Relaxed structures: Ge/ZnS0.125Se0.8125Te0.0625 on Ge(110)

Each layer is strained to the substrate's lattice, and an alloy is one quasirandom cell.

Bulk ZnS0.125Se0.8125Te0.0625, strained in its (110) plane (2 S, 13 Se, 1 Te and 16 Zn atoms), relaxed in r2SCAN+rVV10:
32
Lattice="7.9903 0 0 0 11.3 0 0 0 7.9696" pbc="T T T"
Zn 4.083 0.089 0.997
S 1.986 4.217 1.01
Se 5.999 4.232 1.01
Zn 0.065 5.586 0.998
Zn 3.925 5.575 1.003
Te 1.988 9.904 1.002
Se 6.007 9.907 1.004
Zn 7.908 0.139 1.06
Zn 1.933 2.827 2.929
Se 3.997 1.468 3
S 7.987 1.461 2.996
Zn 6.057 2.796 2.993
Se 4.008 7.014 2.992
Se 7.979 7.019 2.99
Zn 5.991 8.466 2.986
Zn 2.001 8.388 3.078
Zn 0.001 0.068 4.914
Zn 3.989 0.014 4.977
Se 1.989 4.215 4.97
Se 6.004 4.217 4.968
Zn 4.007 5.602 4.976
Zn 7.982 5.621 4.981
Se 1.983 9.911 4.971
Se 6.003 9.908 4.973
Zn 1.992 8.401 6.881
Se 3.993 1.464 6.961
Se 7.988 1.452 6.963
Zn 5.998 2.849 6.97
Zn 1.987 2.882 7.037
Se 4.008 7.017 6.971
Se 7.982 7.016 6.973
Zn 6.005 8.475 6.977

A superlattice of the two layers (64 Ge, 4 S, 26 Se, 2 Te and 32 Zn atoms), relaxed in r2SCAN:
128
Lattice="7.9903 0 0 0 11.3 0 0 0 31.9198" pbc="T T T"
Ge 2 4.286 0.927
Ge 5.993 4.283 0.938
Ge 2.003 9.931 0.948
Ge 5.992 9.931 0.928
Ge 0.002 0.022 1.089
Ge 3.997 0.028 1.1
Ge 0 5.679 1.099
Ge 3.998 5.683 1.091
Ge 0.001 1.585 2.984
Ge 3.996 1.586 2.992
Ge 1.999 2.997 3.002
Ge 5.993 2.996 3.007
Ge 0 7.234 2.992
Ge 3.996 7.235 2.989
Ge 1.998 8.645 3.013
Ge 5.994 8.646 3.003
Ge 0 0.151 4.981
Ge 3.994 0.151 4.984
Ge 1.997 4.387 5.01
Ge 5.993 4.387 5.008
Ge 3.996 5.798 4.979
Ge 7.989 5.798 4.981
Ge 1.997 10.038 5.009
Ge 5.993 10.037 5.009
Ge 3.995 1.568 6.981
Ge 7.989 1.568 6.983
Ge 1.997 2.979 7.012
Ge 5.992 2.979 7
Ge 3.995 7.211 6.979
Ge 7.989 7.211 6.979
Ge 1.996 8.622 6.995
Ge 5.992 8.625 7.007
Ge -0.001 0.153 8.98
Ge 3.993 0.152 8.974
Ge 1.996 4.386 9.019
Ge 5.992 4.386 8.998
Ge 3.995 5.8 8.979
Ge 7.988 5.8 8.977
Ge 1.996 10.044 8.977
Ge 5.992 10.042 9.003
Ge 7.989 1.549 10.992
Ge 3.993 1.55 10.978
Ge 1.996 2.965 11.024
Ge 5.991 2.959 10.988
Ge 0.001 7.224 10.961
Ge 3.991 7.225 10.965
Ge 1.995 8.638 10.967
Ge 5.991 8.634 11.008
Ge 5.99 4.422 12.947
Ge 7.984 5.818 12.949
Ge 0 0.165 13.013
Ge 3.99 0.171 12.995
Ge 1.997 4.415 13.011
Ge 3.999 5.823 12.958
Ge 5.989 10.049 13.021
Ge 1.997 10.053 12.961
Ge 5.992 2.898 14.849
Ge 1.993 8.448 14.796
Ge 1.994 2.886 14.943
Ge 5.993 8.475 14.914
Ge 4.013 1.5 15.048
Ge 0.004 7.066 15.035
Ge 7.969 1.5 15.067
Ge 3.986 7.066 15.051
Zn 4.101 0.059 16.941
Zn 3.909 5.547 16.919
Zn 0.08 5.559 16.903
Zn 7.893 0.119 17.013
S 1.985 4.101 17.007
Se 5.999 4.142 16.997
Te 1.989 9.833 17.026
Se 6.007 9.798 17.034
Zn 1.931 2.669 18.92
Se 3.994 1.319 19.028
S 7.986 1.316 19.036
Zn 6.054 2.638 18.97
Se 4.003 6.861 19.01
Se 7.978 6.862 19.003
Zn 5.989 8.29 18.989
Zn 1.997 8.221 19.063
Se 1.986 4.074 20.946
Se 5.999 4.076 20.939
Se 1.98 9.766 20.946
Zn 7.986 11.221 20.931
Zn 4.001 5.459 20.988
Zn 7.98 5.474 20.99
Se 5.999 9.765 20.951
Zn 3.986 11.17 20.992
Zn 5.997 2.707 22.942
Zn 1.991 8.26 22.864
Zn 6.003 8.33 22.945
Se 3.993 1.323 22.961
Se 7.986 1.312 22.959
Zn 1.985 2.737 23
Se 4.006 6.878 22.969
Se 7.98 6.877 22.969
S 1.988 4.079 24.93
Se 6.002 4.09 24.947
Se 6.007 9.762 24.931
Zn 0.068 5.443 24.954
Zn 3.927 5.428 24.957
Te 1.99 9.754 24.96
Zn 4.083 11.241 24.957
Zn 7.909 11.287 25.009
Zn 1.938 2.687 26.832
S 0.002 1.324 26.932
Zn 6.064 2.658 26.926
Se 4.012 6.859 26.949
Zn 5.994 8.306 26.892
Se 4.002 1.332 26.951
Se 7.982 6.867 26.951
Zn 2.006 8.233 27.035
Se 6.009 9.76 28.849
Zn 0.003 11.202 28.82
Se 1.992 4.061 28.858
Se 6.012 4.056 28.913
Zn 4.01 5.437 28.929
Zn 0.001 5.464 28.942
Se 1.985 9.762 28.917
Zn 3.995 11.143 28.899
Se 0.005 1.31 30.872
Se 3.995 1.313 30.895
Se 0.002 6.974 30.894
Se 3.999 6.969 30.877
Zn 1.994 2.798 30.97
Zn 6.001 2.779 31
Zn 1.999 8.456 30.997
Zn 5.999 8.469 30.953
